Relaxed surfaces of InTlPb2Se4 (Cmmm)

Miller indices refer to the conventional cell with roughly a = 12.1 Å, b = 8.6 Å, c = 4.3 Å. A slab's termination, or an adsorbate's site, needn't be the most stable one. Unless it was free, the lattice is the bulk crystal's, which may come from another functional.

A (021) slab (4 In, 8 Pb, 16 Se and 4 Tl atoms), relaxed in r2SCAN:
32
Lattice="8.6381 0 0 0.0086 8.6381 0 0 0 24.0134" pbc="T T F"
Se 8.464 8.456 7.252
Pb 6.613 2.248 7.449
Tl 2.287 2.285 7.441
Pb 2.255 6.61 7.449
Se 8.591 4.637 7.504
Se 4.646 8.587 7.504
Se 4.646 4.641 7.584
In 6.613 6.606 7.853
Tl 0.184 0.184 10.321
Se 6.47 2.473 10.318
In 4.493 4.489 10.331
Se 2.479 6.467 10.318
Pb 4.487 0.191 10.405
Pb 0.196 4.486 10.405
Se 6.473 6.467 10.508
Se 2.564 2.561 10.641
Se 4.487 4.483 13.372
Se 0.578 0.577 13.506
Pb 6.855 2.557 13.609
Pb 2.564 6.853 13.609
Se 4.572 0.576 13.695
In 2.558 2.555 13.682
Se 0.581 4.571 13.695
Tl 6.867 6.86 13.692
In 0.438 0.438 16.16
Se 2.405 2.402 16.429
Se 7.097 2.406 16.509
Se 2.413 7.095 16.509
Pb 4.796 0.433 16.564
Pb 0.438 4.796 16.564
Tl 4.764 4.759 16.572
Se 7.233 7.226 16.761

A (010) slab (6 In, 12 Pb, 24 Se and 6 Tl atoms), relaxed in r2SCAN:
48
Lattice="8.4133 0 0 0 12.2101 0 0 0 27.7185" pbc="T T F"
Pb 2.103 2.773 7.534
Pb 6.31 9.437 7.534
Se 2.103 0.038 7.63
Se 6.31 12.172 7.63
In 0 0 9.419
In 4.207 0 9.419
Se 0.006 2.83 9.435
Se 4.2 2.83 9.435
Se 4.213 9.38 9.435
Se 8.407 9.38 9.435
Tl 0 6.105 9.57
Tl 4.207 6.105 9.57
Se 6.31 0.03 11.384
Se 2.103 12.18 11.384
Pb 2.103 2.945 11.548
Pb 6.31 9.266 11.548
Pb 6.31 3.07 11.687
Pb 2.103 9.141 11.687
Se 2.103 6.096 11.889
Se 6.31 6.114 11.889
Tl 0 0 13.859
Tl 4.207 0 13.859
Se 4.242 3.378 13.859
Se 8.378 3.378 13.859
In 0 6.105 13.859
In 4.207 6.105 13.859
Se 0.035 8.832 13.859
Se 4.171 8.832 13.859
Se 2.103 6.096 15.83
Se 6.31 6.114 15.83
Pb 6.31 3.07 16.032
Pb 2.103 9.141 16.032
Pb 2.103 2.945 16.17
Pb 6.31 9.266 16.17
Se 6.31 0.03 16.334
Se 2.103 12.18 16.334
Tl 0 6.105 18.148
Tl 4.207 6.105 18.148
In 0 0 18.3
In 4.207 0 18.3
Se 0.006 2.83 18.283
Se 4.2 2.83 18.283
Se 4.213 9.38 18.283
Se 8.407 9.38 18.283
Se 2.103 0.038 20.089
Se 6.31 12.172 20.089
Pb 2.103 2.773 20.184
Pb 6.31 9.437 20.184
